W3Ir5 (Amm2)

W3Ir5 was modelled from V3Ir5 (Amm2; itself a constructed crystal) by replacing V by W.

Method
The geometry is from r2SCAN (our DFT code, 500 eV cutoff) under symmetry constraints. Values from the hybrid HSE06 (our DFT code), PBEsol (our DFT code) and the machine-learned potential MACE-MPA-0 follow a separate relaxation.

Computing times, on virtual CPUs of a shared AMD EPYC server
Method | k-points | One run
r2SCAN (our DFT code) | 9×8×8 | 2.5 min on 1 CPU
r2SCAN (VASP) | 9×8×8 | not given
PBEsol (our DFT code) | 9×8×8 | 84 s on 1 CPU
MS2 (VASP) | 9×8×8 | not given
MS-PBEl (VASP) | 9×8×8 | not given
HSE06 (our DFT code) | 7×7×7 | 76 s on 8 CPUs
MACE-MPA-0 | n/a | under 1 s on 1 CPU
One run is the wall time to compute the 8-atom cell from scratch, at fixed geometry with those k-points, plus any analysis of its bands, orbitals and charges, which differs between methods.

HSE06 tends to make a metal's bands too wide and its moments too large, so a GGA is often nearer to measurement. The density of states is a broadened average over interpolated bands, and can be 20% or more from the value at the Fermi level itself.

Structure
The crystal is orthorhombic (Amm2). Its primitive cell in POSCAR format:
W3Ir5
1.0
4.4154 0 0
0 2.7549 4.8201
0 -2.7549 4.8201
W Ir
3 5
Direct
0 0.9991 0.9991
0 0.5042 0.5042
0.5 0.3324 0.3324
0.5 0.8336 0.8336
0 0.0019 0.5085
0 0.5085 0.0019
0.5 0.3328 0.8378
0.5 0.8378 0.3328

Stability
At 0 K, r2SCAN finds no imaginary vibration at the zone centre.

Properties
Property | r2SCAN | HSE06 | PBEsol | MACE-MPA-0
Formation energy (eV/atom) | −0.325 | −0.372 | −0.332 | −0.306
Volume per atom (Å³) | 14.66 | 14.49 | 14.50 | 14.83
Bulk modulus (GPa) | n/a | 386 | 374 | 392
Density of states at E_F (states/eV per atom) | 0.52 | 0.40 | 0.56 | n/a
Shear modulus (GPa) | n/a | 233 | 218 | 193
Debye temperature from elasticity (K) | n/a | 445 | 430 | 408
Highest phonon at Γ (cm⁻¹) | 204 | 211 | 205 | 160

It has no band gap in r2SCAN, and the states at the Fermi level are mainly Ir d and W d. It has none in HSE06 either.